Relaxed structures: amorphous SiO2/HfO2 with an oxide layer of 50% Ga and 50% Ho

Each slab has the added oxide between SiO2 below and HfO2 above. Learned potentials melted, quenched and relaxed it. DFT then relaxed only its middle, for up to 12 steps.

A slab (Ga4Hf24Ho4O108Si24), relaxed in r2SCAN:
164
Lattice="10.5 0 0 0 10.5 0 0 0 29" pbc="T T F"
O 4.413 2.258 5.394
O 3.94 5.146 5.444
O 2.058 3.404 5.583
O 4.41 7.723 5.698
O 5.436 10.142 5.785
O 2.868 0.084 5.855
Si 3.628 3.621 5.928
O 1.858 6.798 5.853
O 9.622 7.086 5.902
Si 4.308 0.776 6.143
O 0.536 1.276 6.091
O 7.02 7.79 6.06
Si 3.434 6.524 6.18
Si 5.616 8.594 6.349
O 0.703 9.109 6.272
O 10.113 3.799 6.423
Si 0.883 2.815 6.512
O 7.891 5.193 6.533
Si 0.564 7.515 6.53
Si 1.424 10.497 6.591
Si 8.194 6.815 6.653
O 8.135 2.381 7.245
Si 8.693 3.921 7.197
O 3.928 3.719 7.517
O 4.317 1.161 7.734
O 3.536 6.479 7.79
O 1.507 2.741 8.028
O 5.439 8.671 7.966
O 0.491 7.145 8.126
O 1.609 0.13 8.213
O 8.406 7.182 8.234
O 6.822 0.281 8.262
Si 7.302 1.797 8.528
Si 4.563 2.6 8.471
O 6.127 2.892 8.569
O 8.848 4.271 8.757
Si 1.221 1.483 9.015
Si 6.03 9.64 9.116
Si 9.74 7.282 9.172
O 10.175 0.995 9.351
Si 3.781 6.588 9.386
O 9.63 8.817 9.712
O 5.38 6.397 9.78
O 4.763 10.21 9.946
O 7.804 1.867 10.021
O 4.046 2.899 9.98
O 3.28 8.023 10.03
O 3.063 5.346 10.137
O 6.938 8.887 10.222
Si 8.973 4.642 10.302
O 9.744 6.095 10.3
Si 10.019 10.217 10.406
O 1.889 1.662 10.482
O 7.436 4.808 10.736
Si 3.897 9.24 10.919
Si 3.669 4.11 11.007
Si 6.169 5.713 11.025
O 0.933 9.909 11.101
O 9.528 3.379 11.206
Si 8.504 2.032 11.452
O 9.144 0.48 11.593
O 5.115 4.661 11.718
Si 6.553 8.458 11.736
Si 1.796 0.616 11.757
O 6.813 6.88 11.977
O 4.939 8.58 11.985
O 3.191 10.276 11.951
O 2.836 3.681 12.278
O 1.297 6.349 12.544
O 9.665 8.297 12.456
O 7.495 2.32 12.624
O 7.054 9.495 12.844
O 1.231 1.176 13.126
Si 0.051 7.127 13.167
Ga 8.792 9.524 13.543
Ho 1.44 4.476 13.633
Ho 5.931 3.325 13.688
O 9.629 5.814 13.692
Ho 5.103 9.898 14.13
O 4.781 1.55 14.23
O 9.325 0.602 14.411
O 6.527 5.284 14.473
Ga 8.023 6.244 14.496
O 0.569 7.872 14.555
O 8.291 8.089 14.756
O 3.968 8.258 14.752
O 2.53 5.638 15.118
Hf 0.946 0.924 15.167
O 1.877 2.767 15.259
O 2.71 0.162 15.402
O 7.353 2.939 15.444
Hf 2.378 7.598 15.543
O 6.746 10.356 15.525
Ga 7.98 1.236 15.553
O 4.724 3.795 15.679
Hf 3.757 1.911 15.903
O 10.496 9.698 16.208
Hf 9.578 7.85 16.314
O 8.19 6.016 16.44
Hf 6.675 4.566 16.552
Hf 3.327 4.948 16.878
O 0.612 6.855 16.905
O 4.971 1.031 17.309
O 3.108 7.023 17.333
O 8.564 1.06 17.38
O 1.052 1.387 17.407
O 5.17 5.551 17.532
Ho 6.675 10.14 17.699
O 3.477 3.065 17.768
O 8.684 8.664 18.057
Hf 0.006 10.285 18.134
O 1.754 4.713 18.194
O 5.277 8.738 18.225
O 6.777 3.385 18.26
O 1.154 8.853 18.686
Hf 1.372 6.869 18.824
Hf 1.444 2.802 18.87
O 10.029 3.401 18.86
Hf 4.898 7.057 18.932
Hf 4.857 2.11 18.989
Hf 8.419 2.362 19.026
Ga 8.421 7.281 19.316
O 6.607 1.033 19.504
O 10.01 6.414 19.523
O 6.781 6.492 19.504
O 9.925 0.929 19.627
O 3.077 1.42 19.584
O 3.157 6.348 19.666
O 1.361 2.345 21.189
O 4.862 2.342 21.186
O 8.363 2.342 21.187
O 1.361 7.595 21.196
O 4.861 7.593 21.191
O 8.366 7.592 21.194
O 1.364 5.069 21.389
O 4.862 5.068 21.387
O 8.365 5.067 21.387
O 1.364 10.317 21.386
O 4.864 10.316 21.384
O 8.368 10.316 21.386
Hf 3.114 0.932 21.672
Hf 6.616 0.93 21.671
Hf 10.115 0.932 21.673
Hf 3.113 6.183 21.679
Hf 6.615 6.181 21.677
Hf 10.114 6.183 21.68
Hf 1.363 3.595 22.775
Hf 4.863 3.593 22.772
Hf 8.364 3.593 22.773
Hf 1.364 8.848 22.779
Hf 4.864 8.846 22.775
Hf 8.366 8.845 22.777
O 3.116 2.301 23.142
O 6.614 2.301 23.14
O 10.111 2.3 23.145
O 6.611 7.553 23.146
O 3.112 4.741 23.202
O 6.614 4.741 23.2
O 10.114 4.74 23.203
O 3.119 7.552 23.151
O 10.112 7.55 23.155
O 3.113 9.994 23.199
O 6.616 9.993 23.198
O 10.116 9.992 23.202

A slab (Ga4Hf24Ho4O108Si24), relaxed in r2SCAN:
164
Lattice="10.5 0 0 0 10.5 0 0 0 29" pbc="T T F"
O 0.461 9.756 5.315
O 0.655 1.933 5.42
O 9.621 7.134 5.51
O 3.019 0.403 5.747
O 9.746 4.379 5.814
Si 1.363 0.512 5.924
Si 9.87 8.713 6.008
O 8.379 9.39 5.998
Si 10.28 2.947 6.405
O 5.738 10.232 6.427
Si 9.252 5.818 6.458
Si 4.124 10.233 6.805
O 8.962 2.128 6.943
O 7.651 5.815 6.863
O 4.944 6.432 6.941
O 3.642 8.702 6.866
Si 7.14 9.61 7.055
O 2.16 6.698 7.404
O 1.25 0.537 7.54
O 0.056 8.493 7.461
Si 3.674 7.267 7.576
O 0.745 3.134 7.72
Si 6.43 6.566 7.656
O 6.796 8.162 7.719
O 10.139 5.967 7.814
Si 0.728 7.141 8.057
O 7.773 0.113 8.169
O 4.055 0.388 8.298
Si 8.644 1.46 8.395
Si 0.999 1.764 8.577
O 10.041 1.358 9.221
O 6.143 5.999 9.177
O 3.961 7.389 9.171
O 7.705 2.497 9.269
O 2.215 1.748 9.608
Si 3.187 0.42 9.691
O 1.004 7.343 9.651
O 2.184 9.651 9.854
Si 4.937 6.507 10.116
Si 1.185 8.647 10.605
O 10.183 9.273 10.739
O 4.299 5.204 10.755
O 4.196 0.451 10.901
Si 7.489 2.755 10.861
O 5.87 3.015 11.142
O 5.469 7.516 11.256
O 8.41 3.934 11.495
O 7.84 1.385 11.644
O 3.202 3.144 11.688
O 0.546 3.698 11.705
Si 4.614 3.941 11.744
O 7.582 9.002 11.702
Ho 5.977 0.333 11.879
Si 9.253 9.044 12.031
O 1.762 8.297 12.112
Si 6.485 7.943 12.403
Si 1.828 3.079 12.531
Si 9.662 3.938 12.539
O 9.52 7.534 12.531
O 1.603 1.499 12.965
O 4.895 4.435 13.219
O 7.181 6.718 13.163
O 9.596 10.026 13.205
O 5.686 9.019 13.333
O 9.51 5.259 13.482
O 9.668 2.839 13.716
Si 8.76 6.662 13.651
Si 2.058 8.405 13.707
O 6.337 1.209 13.812
O 1.868 3.9 13.926
Ho 8.536 1.085 14.03
O 2.743 9.876 14.107
O 3.363 7.494 14.161
Si 2.368 0.987 14.302
O 3.819 1.733 14.274
Ho 3.513 5.226 14.655
O 0.871 8.06 14.702
Ga 4.594 8.82 14.873
Si 5.236 1.402 14.964
O 8.729 7.22 15.18
O 1.587 1.269 15.682
Ho 0.268 3.263 15.749
O 5.051 10.478 15.757
O 5.594 7.741 15.94
O 9.051 1.72 15.983
O 5.288 5.117 15.958
Ga 10.199 8.374 16.031
O 8.69 9.574 15.978
O 5.765 2.429 16.055
Ga 7.319 8.299 16.209
Ga 6.691 3.965 16.279
O 8.426 4.5 16.282
O 2.142 4.803 16.295
O 0.327 9.657 17.386
Hf 8.937 0.522 17.547
O 10.355 7.122 17.544
O 6.801 9.554 17.616
Hf 5.269 6.162 17.667
O 7.312 7.046 17.692
O 3.45 7.112 17.69
O 3.545 9.765 17.732
O 0.184 1.779 17.842
O 3.558 1.771 17.788
O 0.113 4.514 17.769
Hf 5.288 0.435 17.989
Hf 1.878 0.5 17.951
O 7.169 1.51 17.979
Hf 8.848 5.58 17.986
Hf 2.011 5.578 18.082
O 6.642 4.493 18.196
O 3.959 4.752 18.464
Hf 0.065 8.377 19.24
O 8.882 9.531 19.2
Hf 3.503 3.02 19.339
Hf 0.082 3.114 19.35
Hf 3.515 8.449 19.279
Hf 7.119 8.434 19.324
Hf 7.249 2.922 19.372
O 8.841 4.253 19.505
O 1.756 9.568 19.487
O 1.811 4.203 19.573
O 5.389 7.074 19.629
O 5.301 9.666 19.59
O 5.337 2.01 19.722
O 1.778 7.024 19.71
O 1.863 1.698 19.753
O 8.929 1.753 19.791
O 8.858 7.005 19.764
O 0.098 2.925 21.43
O 3.595 2.927 21.427
O 7.097 2.928 21.428
O 0.1 8.178 21.424
O 3.598 8.177 21.425
O 7.1 8.178 21.424
O 0.097 0.399 21.624
O 3.597 0.4 21.62
O 7.099 0.402 21.622
O 0.095 5.65 21.624
O 7.096 5.65 21.622
O 3.598 5.65 21.623
Hf 1.847 1.514 21.912
Hf 5.348 1.514 21.91
Hf 8.849 1.515 21.913
Hf 1.847 6.764 21.908
Hf 5.347 6.765 21.909
Hf 8.845 6.764 21.91
Hf 0.096 4.178 23.014
Hf 3.597 4.177 23.012
Hf 7.095 4.178 23.012
Hf 0.097 9.425 23.011
Hf 3.597 9.428 23.01
Hf 7.098 9.428 23.01
O 1.848 0.073 23.438
O 5.347 0.074 23.434
O 8.847 0.074 23.439
O 1.847 2.882 23.385
O 5.346 2.881 23.382
O 8.848 2.883 23.385
O 1.847 5.323 23.435
O 5.346 5.324 23.437
O 8.843 5.324 23.438
O 1.847 8.132 23.379
O 5.349 8.134 23.38
O 8.847 8.133 23.381

A slab (Ga4Hf24Ho4O108Si24), relaxed in r2SCAN:
164
Lattice="10.5 0 0 0 10.5 0 0 0 29" pbc="T T F"
O 3.448 8.718 5.256
O 0.634 7.739 5.41
O 6.03 9.548 5.385
O 8.596 8.468 5.744
O 4.009 0.845 5.852
O 7.993 0.663 6.017
Si 2.166 7.961 5.981
Si 4.506 9.771 5.967
O 9.42 3.087 6.136
O 9.349 5.873 6.227
O 2.666 6.396 6.208
Si 7.485 9.611 6.158
O 3.148 3.468 6.319
Si 9.773 7.464 6.3
O 10.472 0.589 6.402
Si 9.185 1.55 6.695
Si 3.411 1.947 6.915
Si 9.834 4.478 6.941
Si 2.521 4.906 6.916
O 0.948 4.583 7.09
O 1.863 9.152 7.096
Si 1.078 0.036 7.457
O 2.069 1.305 7.573
O 4.611 9.432 7.565
O 7.209 9.273 7.721
O 10.144 7.732 7.877
O 4.399 2.02 8.212
O 8.902 1.745 8.295
O 3.348 5.159 8.273
O 9.188 4.302 8.429
Si 5.838 8.989 8.519
O 0.243 10.16 8.797
O 5.655 7.423 8.908
Si 10.188 8.664 9.234
Si 9.266 2.924 9.347
Si 4.318 2.215 9.801
Si 3.123 5.004 9.872
O 6.949 5.441 9.88
O 5.962 9.786 9.939
O 8.797 8.858 9.99
O 0.081 2.523 10.214
O 3.401 3.452 10.228
Si 5.767 6.467 10.187
O 0.647 7.809 10.243
O 5.893 2.09 10.265
O 1.667 5.426 10.377
O 8.255 3.333 10.537
O 4.324 5.872 10.558
O 3.939 0.838 10.653
O 9.486 5.773 10.755
Si 5.569 0.604 10.902
Si 8.13 4.896 10.87
Si 0.499 6.39 11.04
O 6.312 7.199 11.636
Ho 7.634 9.08 11.654
Si 0.093 2.27 11.851
O 1.531 1.512 12.134
O 6.381 0.231 12.201
O 9.28 1.221 12.156
O 7.502 5.001 12.374
O 0.684 6.523 12.614
O 0.059 3.601 12.748
O 3.947 2.749 12.928
Si 6.563 6.172 12.964
Si 2.808 1.612 13.124
O 3.513 0.164 13.31
O 5.14 5.646 13.496
Si 8.84 0.664 13.649
O 8.604 9.549 13.563
O 5.142 8.61 13.954
Ga 4.163 4.074 14.102
Ho 0.546 5.121 14.171
O 7.399 6.847 14.183
O 10.038 1.399 14.432
O 2.661 5.093 14.447
Si 4.128 9.762 14.479
O 2.221 1.952 14.616
O 7.617 0.947 14.74
Ho 3.856 6.782 15.102
O 2.878 8.814 15.051
Si 0.795 1.798 15.329
Ho 6.854 9.076 15.268
O 8.003 3.879 15.514
O 5.135 4.317 15.695
O 0.32 7.436 15.736
O 4.999 10.471 15.668
Ga 1.228 9.002 15.806
O 0.483 3.311 15.87
Hf 7.081 5.54 15.923
O 0.856 0.332 16.124
Ga 7.908 2.175 16.061
O 5.755 7.22 16.106
O 8.533 6.123 17.175
O 3.602 6.067 17.313
O 6.714 1.769 17.428
O 9.263 1.922 17.42
Ga 4.682 4.077 17.504
O 4.159 2.228 17.628
O 9.236 9.147 17.596
O 6.565 9.189 17.58
O 0.836 5.506 17.706
O 1.258 8.959 17.701
O 4.009 9.066 17.746
Hf 5.119 0.383 17.824
O 6.159 5.317 17.816
Hf 10.27 7.302 17.824
Hf 0.102 3.626 17.896
O 1.288 1.984 18.001
Hf 10.463 0.259 18.112
Hf 5.091 7.405 18.068
O 8.95 3.912 19.011
O 3.716 4.123 19.125
Hf 2.41 5.712 19.125
Hf 7.727 2.091 19.188
Hf 2.805 2.253 19.25
Hf 7.686 5.523 19.201
Hf 7.848 9.101 19.174
O 3.666 0.408 19.333
Hf 2.598 9.082 19.258
O 8.911 7.277 19.383
O 8.926 0.374 19.468
O 6.368 0.371 19.595
O 1.103 7.334 19.591
O 3.666 7.301 19.564
O 6.424 7.346 19.607
O 1.132 0.103 19.718
O 6.557 3.725 19.733
O 1.242 3.864 19.654
O 2.334 2.072 21.318
O 7.584 2.062 21.319
O 2.337 5.561 21.313
O 7.586 5.565 21.316
O 2.337 9.064 21.317
O 7.587 9.058 21.319
O 5.059 2.062 21.512
O 10.307 2.067 21.509
O 5.061 5.562 21.509
O 10.31 5.564 21.506
O 5.061 9.061 21.509
O 10.312 9.067 21.512
Hf 0.925 0.318 21.802
Hf 6.176 0.311 21.803
Hf 0.928 3.816 21.799
Hf 6.176 3.813 21.802
Hf 0.928 7.313 21.797
Hf 6.179 7.311 21.802
Hf 3.591 2.063 22.901
Hf 8.841 2.064 22.902
Hf 3.592 5.561 22.898
Hf 8.844 5.562 22.899
Hf 3.592 9.06 22.9
Hf 8.842 9.062 22.901
O 2.298 0.319 23.271
O 4.738 0.31 23.325
O 7.548 0.313 23.272
O 9.989 0.315 23.327
O 2.299 3.819 23.275
O 4.741 3.812 23.326
O 7.551 3.816 23.272
O 9.992 3.814 23.325
O 2.3 7.313 23.269
O 4.741 7.311 23.326
O 7.551 7.314 23.276
O 9.992 7.312 23.322

A slab (Ga4Hf24Ho4O108Si24), relaxed in r2SCAN:
164
Lattice="10.5 0 0 0 10.5 0 0 0 29" pbc="T T F"
O 6.463 9.793 5.298
O 0.962 0.732 5.351
O 8.982 10.395 5.359
O 8.366 7.775 5.536
O 3.79 0.089 5.579
O 9.45 2.54 5.599
O 7.145 3.904 5.678
O 9.337 5.275 5.909
Si 7.912 9.303 5.877
Si 9.97 1.032 5.959
O 4.889 5.607 5.982
O 4.597 8.189 6.026
Si 5.062 9.721 6.136
Si 2.286 0.317 6.215
O 4.737 3.018 6.222
Si 8.681 3.822 6.246
Si 5.747 4.28 6.413
Si 9.066 6.73 6.59
Si 4.341 6.861 6.887
O 0.046 7.358 6.92
O 1.889 9.407 6.927
O 2.49 1.681 7.089
O 2.732 6.909 7.232
Si 3.699 2.698 7.411
Si 1.471 7.931 7.484
O 7.829 9.237 7.51
O 9.979 0.842 7.575
O 5.452 10.163 7.675
O 8.011 6.479 7.85
O 8.748 3.639 7.866
O 3.157 4.156 7.952
O 6.177 4.528 7.964
O 5.326 6.929 8.196
O 4.516 2.015 8.63
O 0.675 4.201 8.59
Si 6.609 5.971 8.571
Si 6.807 9.943 8.565
O 7.71 0.723 9.003
Si 9.342 0.718 9.043
O 1.398 8.186 9.049
Si 9.76 3.586 9.141
Si 2.122 4.454 9.238
O 9.905 2.068 9.686
O 6.616 8.905 9.805
O 2.181 5.904 9.936
O 9.849 9.914 9.885
Si 4.733 2.114 10.225
O 6.867 6.242 10.167
Si 1.966 7.462 10.37
O 2.111 3.443 10.49
O 9.104 4.247 10.477
O 5.794 1.004 10.782
O 3.419 1.324 10.816
O 4.984 3.593 10.821
Si 7.079 7.755 10.821
O 3.355 7.974 10.923
Si 10.003 8.997 11.201
O 0.7 7.924 11.352
O 8.597 8.107 11.381
Si 2.277 2.198 11.492
O 0.988 1.258 11.645
Si 9.044 3.736 12.053
O 6.233 7.62 12.192
Si 5.526 0.475 12.314
Ho 5.596 4.983 12.334
O 9.114 2.046 12.42
Ga 4.304 8.094 12.46
O 7.555 4.04 12.639
O 9.962 9.956 12.559
O 10.382 4.299 12.733
O 4.457 9.862 12.728
O 7.003 0.076 12.783
Si 10.404 1.071 12.824
O 2.746 2.644 12.959
O 5.272 1.836 13.243
O 4.043 6.562 13.375
Ho 7.945 8.957 13.662
Si 4.002 2.647 13.981
O 4.555 4.164 14.03
O 0.549 1.572 14.218
Ho 7.506 1.977 14.176
Ga 0.358 3.643 14.393
O 8.618 0.169 14.803
O 9.167 3.341 15.025
O 1.862 4.271 15.094
Hf 3.305 5.736 15.147
O 3.738 1.975 15.399
O 6.839 8.621 15.377
O 7.787 6.056 15.732
O 2.031 7.149 15.653
O 6.655 3.238 15.77
O 6.096 0.604 16.113
Ga 8.12 4.345 16.116
O 2.759 9.883 16.198
Ho 1.663 1.323 16.273
O 4.837 6.18 16.315
Ga 4.552 10.072 16.581
Hf 7.899 10.24 16.62
Hf 6.529 7.165 16.755
Hf 1.296 8.454 16.947
O 0.009 10.173 16.946
Hf 5.311 2.598 17.102
O 0.377 2.648 17.405
O 3.781 3.808 17.352
O 5.013 8.541 17.557
O 10.3 7.374 17.728
O 4.353 0.947 17.848
O 7.841 8.627 17.774
O 8.31 1.094 17.94
O 8.647 4.302 17.901
O 2.321 8.225 18.596
O 1.622 0.786 18.669
O 6.112 3.622 18.679
Hf 0.044 4.046 18.712
Hf 10.059 0.766 18.793
O 7.11 6.484 18.773
O 1.791 4.844 19.027
Hf 9.014 7.707 19.128
Hf 4.068 7.865 19.192
Hf 3.619 4.322 19.255
Hf 3.323 0.728 19.52
Hf 7.524 4.723 19.505
O 4.517 6.005 19.849
O 9.762 9.508 19.804
O 9.968 2.558 19.897
O 9.485 5.775 19.868
O 4.061 2.503 19.96
O 4.442 9.612 19.973
O 8.395 0.773 21.545
O 8.396 4.269 21.546
O 8.398 7.766 21.543
O 3.142 0.767 21.559
O 3.143 4.256 21.566
O 3.145 7.755 21.559
O 5.666 0.769 21.743
O 5.668 4.267 21.749
O 0.423 7.769 21.75
O 5.669 7.765 21.739
O 0.42 0.769 21.755
O 0.421 4.267 21.758
Hf 4.548 2.517 22.045
Hf 9.805 2.519 22.037
Hf 4.551 6.015 22.044
Hf 9.806 6.019 22.033
Hf 4.552 9.515 22.036
Hf 9.807 9.519 22.034
Hf 1.888 0.765 23.146
Hf 7.136 0.769 23.128
Hf 7.14 4.269 23.13
Hf 1.888 7.764 23.144
Hf 7.139 7.768 23.125
Hf 1.886 4.264 23.15
O 3.179 2.509 23.523
O 8.427 2.522 23.502
O 3.178 6.013 23.518
O 8.428 6.022 23.497
O 3.179 9.51 23.507
O 8.427 9.519 23.495
O 0.736 2.516 23.574
O 5.987 2.518 23.564
O 0.735 6.019 23.57
O 5.988 6.022 23.564
O 0.737 9.516 23.572
O 5.988 9.519 23.558

A slab (Ga4Hf24Ho4O108Si24), relaxed in r2SCAN:
164
Lattice="10.5 0 0 0 10.5 0 0 0 29" pbc="T T F"
O 3.967 4.629 5.411
O 3.258 1.998 5.646
O 1.226 3.705 5.702
O 4.621 7.228 5.744
Si 2.859 3.557 6.006
O 6.643 5.344 6.074
Si 5.016 5.669 6.158
O 6.356 9.007 6.408
O 9.648 1.973 6.474
O 9.304 4.615 6.454
O 8.404 7.239 6.512
O 3.869 9.921 6.463
O 8.76 9.915 6.635
Si 10.417 3.417 6.684
Si 4.815 8.59 6.678
Si 8.084 5.656 6.839
Si 3.644 0.997 6.893
Si 7.81 8.662 7.04
Si 8.967 0.831 7.423
O 5.014 1.647 7.481
O 2.965 3.715 7.617
O 4.716 5.544 7.736
O 2.458 1.23 8.035
O 7.546 1.38 7.981
O 0.539 3.223 8.203
O 4.599 8.04 8.207
O 2.336 6.853 8.391
O 8.011 5.58 8.467
Si 6.07 1.26 8.628
Si 2.073 2.758 8.569
Si 3.93 6.607 8.633
O 9.85 0.458 8.717
O 7.625 8.585 8.673
O 5.637 10.237 8.997
O 10.43 6.488 9.191
O 0.984 8.976 9.283
Si 1.241 7.379 9.484
Si 9.069 5.75 9.692
Si 6.808 9.452 9.791
Si 10.485 10.083 9.889
O 6.021 2.147 9.992
O 2.316 2.78 10.139
O 4.182 6.482 10.279
O 9.152 4.312 10.388
O 7.551 0.208 10.511
O 0.711 0.675 10.793
O 9.512 9.145 10.79
O 8.599 6.659 10.946
O 1.816 7.123 11.009
O 6.826 8.456 11.085
Si 6.909 1.52 11.234
Si 1.816 1.724 11.268
Si 8.414 8.159 11.41
Si 3.382 7.273 11.497
O 3.76 8.86 11.526
O 8.226 2.316 11.679
Si 8.251 3.942 11.713
O 3.086 0.873 11.804
O 6.719 4.431 11.756
O 1.177 2.613 12.438
O 6.004 1.223 12.519
Si 3.082 9.937 12.548
O 9.037 4.418 13.026
O 3.771 6.752 13.021
O 8.708 8.32 13.017
O 1.634 9.448 13.017
Ho 5.245 4.941 13.139
O 3.438 3.845 13.188
Si 2.108 3.138 13.661
O 6.811 6.652 13.894
O 4.008 10.065 13.934
Ga 5.74 0.399 14.065
Si 7.546 8.085 14.173
Ho 0.294 8.526 14.309
Ga 9.653 3.578 14.434
O 0.973 4.036 14.482
O 6.752 9.433 14.453
O 2.379 1.877 14.622
O 1.256 6.774 14.817
O 9.866 1.815 14.916
Hf 3.41 7.201 15.206
O 5.842 4.348 15.264
O 5.138 1.388 15.532
O 8.505 7.659 15.45
Hf 3.213 0.531 15.723
O 2.272 8.952 15.712
O 8.735 4.586 15.773
Ga 1.364 5.245 15.795
O 3.202 5.358 15.766
Hf 7.062 5.902 15.859
O 5.327 7.265 15.902
O 9.821 9.836 15.866
Si 10.36 0.868 16.109
O 1.361 0.6 16.768
Hf 5.326 3.234 16.883
O 3.516 2.18 17.388
O 0.807 4.417 17.373
Hf 8.992 8.552 17.416
O 9.786 1.567 17.455
O 6.925 2.156 17.481
O 7.385 7.185 17.541
O 0.271 7.317 17.457
O 3.783 10.026 17.468
Ho 8.739 3.439 17.624
O 3.358 7.453 17.572
O 6.751 4.741 17.717
Ho 5.532 8.611 17.743
Hf 1.832 8.884 17.841
O 7.535 9.825 17.943
Ga 2.374 3.618 18.238
O 4.102 4.502 18.184
O 10.345 9.603 18.52
Hf 3.783 0.85 19.095
Hf 0.293 0.914 19.143
Hf 7.012 0.943 19.109
Hf 0.268 6.074 19.087
Hf 3.57 6.201 19.121
O 9.075 4.912 19.154
Hf 7.386 6.065 19.192
O 5.414 10.167 19.371
O 2.073 10.26 19.351
O 1.882 2.278 19.488
O 1.943 5.005 19.513
O 5.457 7.106 19.47
O 8.932 7.441 19.531
O 8.875 1.938 19.634
O 5.375 2.205 19.592
O 1.858 7.526 19.581
O 0.163 1.027 21.236
O 3.668 1.028 21.241
O 7.165 1.03 21.239
O 0.166 6.277 21.237
O 3.667 6.278 21.239
O 7.161 6.278 21.241
O 0.167 3.553 21.432
O 3.668 3.555 21.432
O 7.162 3.556 21.433
O 0.165 8.805 21.432
O 3.668 8.804 21.433
O 7.163 8.806 21.431
Hf 1.918 2.439 21.72
Hf 5.415 2.438 21.724
Hf 8.914 2.439 21.721
Hf 1.916 7.69 21.718
Hf 5.416 7.688 21.722
Hf 8.915 7.69 21.721
Hf 0.167 5.024 22.82
Hf 3.667 5.024 22.823
Hf 7.165 5.024 22.825
Hf 0.166 10.277 22.821
Hf 3.668 10.274 22.824
Hf 7.166 10.275 22.823
O 1.912 1.07 23.193
O 5.419 1.068 23.199
O 8.918 1.069 23.196
O 1.919 3.877 23.247
O 8.915 3.875 23.247
O 1.913 6.318 23.19
O 5.415 6.317 23.197
O 8.917 6.316 23.191
O 1.918 9.129 23.245
O 8.915 9.127 23.247
O 5.414 3.874 23.254
O 5.416 9.126 23.25

A slab (Ga4Hf24Ho4O108Si24), relaxed in r2SCAN:
164
Lattice="10.5 0 0 0 10.5 0 0 0 29" pbc="T T F"
O 2.502 4.258 5.232
O 5.231 5.897 5.454
O 10.445 3.09 5.65
Si 3.899 4.96 5.881
O 7.493 2.953 6.076
O 7.966 6.501 6.111
Si 1.437 3.488 6.245
O 4.702 3.563 6.209
Si 9.06 3.06 6.59
Si 6.396 6.218 6.598
O 0.376 6.528 6.623
O 2.119 2.193 6.909
O 3.147 6.063 6.854
Si 6.14 3.351 6.958
Si 9.309 6.097 6.993
O 9.16 4.525 7.235
O 6.425 4.864 7.535
Si 1.668 5.991 7.544
O 5.918 7.503 7.454
O 9.197 1.808 7.624
O 1.319 4.409 7.605
O 5.834 2.175 8.028
O 5.696 10.062 8.192
O 3.481 0.656 8.274
O 9.209 6.753 8.442
Si 2.323 1.757 8.461
Si 6.169 8.598 8.613
Si 5.029 0.92 8.692
O 7.749 8.847 8.804
O 0.892 1.212 8.983
O 1.892 6.64 9.024
Si 9.854 1.72 9.106
Si 8.84 7.87 9.503
O 2.969 2.759 9.592
O 9.759 3.251 9.601
O 10.066 8.837 9.918
O 5.398 8.096 9.961
O 9.079 0.753 10.121
O 5.093 1.309 10.278
Si 1.642 6.325 10.619
O 0.246 5.508 10.651
Si 3.863 2.231 10.866
Si 10.155 4.048 10.932
O 8.263 7.229 10.896
Si 9.785 10.059 10.952
O 2.827 5.495 11.37
Si 5.236 7.591 11.495
O 1.476 7.683 11.484
O 0.651 0.068 11.591
O 0.869 3.145 11.594
O 5.375 5.979 11.623
O 3.094 1.081 11.707
O 4.343 3.463 11.774
O 8.829 4.149 11.875
O 8.671 9.56 12.042
Si 4.158 5.026 12.21
O 3.874 8.001 12.215
Si 8.039 8.044 12.287
O 6.405 8.449 12.322
Si 1.919 0.367 12.518
O 6.986 2.146 12.496
Si 8.256 2.997 12.906
Si 2.349 7.973 12.851
O 9.571 1.995 13.002
Si 0.54 2.69 13.111
Ho 6.49 0.272 13.217
O 2.279 9.546 13.309
O 1.51 1.473 13.665
O 8.425 7.466 13.689
O 4.172 5.147 13.823
O 0.708 3.979 14.026
O 1.797 7.119 14.058
O 8.129 3.594 14.417
O 4.83 0.358 14.62
O 7.935 0.057 14.734
O 4.378 7.505 14.938
Ga 9.761 4.022 15.12
Si 4.362 5.925 15.297
Ga 4.482 9.205 15.537
Ho 8.14 8.479 15.579
O 10.039 2.211 15.731
Ho 1.499 1.311 16.059
Ga 4.75 1.567 16.127
Hf 8.146 1.575 16.103
O 6.367 2.332 16.089
O 5.7 5.512 16.118
Ho 1.098 6.889 16.075
O 9.977 5.366 16.247
O 3.075 5.554 16.278
O 10.119 8.723 16.287
O 6.191 9.152 16.28
O 2.899 9.84 16.27
O 3.198 2.532 16.353
O 8.209 0.15 17.613
Ga 6.242 4.722 17.69
O 4.779 0.599 17.802
O 8.526 2.742 17.839
O 1.086 0.235 17.936
O 1.109 2.906 17.864
Hf 2.819 4.155 17.894
O 8.014 5.239 18.032
O 1.145 5.436 18.042
O 1.362 8.126 18.023
O 8.101 8.161 18.013
O 4.831 3.578 18.143
O 4.585 8.447 18.146
Hf 9.85 4.368 18.238
Hf 9.957 9.415 18.243
Hf 6.395 9.544 18.266
Hf 2.903 9.635 18.315
O 6.092 5.887 19.227
O 3.136 5.795 19.312
Hf 1.138 1.683 19.529
Hf 8.178 1.717 19.534
Hf 4.803 1.962 19.483
Hf 8 6.775 19.474
O 6.479 0.558 19.625
Hf 1.22 6.83 19.561
Hf 4.584 7.087 19.621
O 9.856 0.529 19.663
O 2.961 0.625 19.654
O 9.832 5.829 19.675
O 2.888 3.107 19.843
O 10.027 8.304 19.926
O 6.52 3.023 20.039
O 9.97 3.11 19.982
O 6.449 8.306 19.998
O 2.843 8.325 20.051
O 1.186 1.921 21.641
O 4.683 1.921 21.641
O 8.185 1.924 21.64
O 1.187 7.172 21.643
O 4.684 7.172 21.644
O 8.188 7.173 21.643
O 1.191 4.449 21.838
O 4.69 4.448 21.837
O 8.191 4.45 21.835
O 1.19 9.697 21.837
O 4.689 9.697 21.837
O 8.19 9.699 21.834
Hf 2.939 3.333 22.127
Hf 6.44 3.335 22.125
Hf 9.94 3.335 22.125
Hf 2.939 8.584 22.129
Hf 6.439 8.585 22.126
Hf 9.939 8.585 22.127
Hf 1.19 0.67 23.225
Hf 4.69 0.67 23.226
Hf 8.19 0.671 23.224
Hf 1.192 5.92 23.227
Hf 4.692 5.918 23.227
Hf 8.191 5.92 23.227
O 2.936 1.963 23.6
O 6.437 1.964 23.596
O 9.937 1.964 23.596
O 2.937 7.213 23.602
O 6.437 7.214 23.599
O 9.939 7.214 23.601
O 2.942 4.771 23.652
O 6.442 4.773 23.651
O 9.941 4.773 23.651
O 2.94 10.022 23.651
O 6.441 10.023 23.65
O 9.939 10.023 23.651
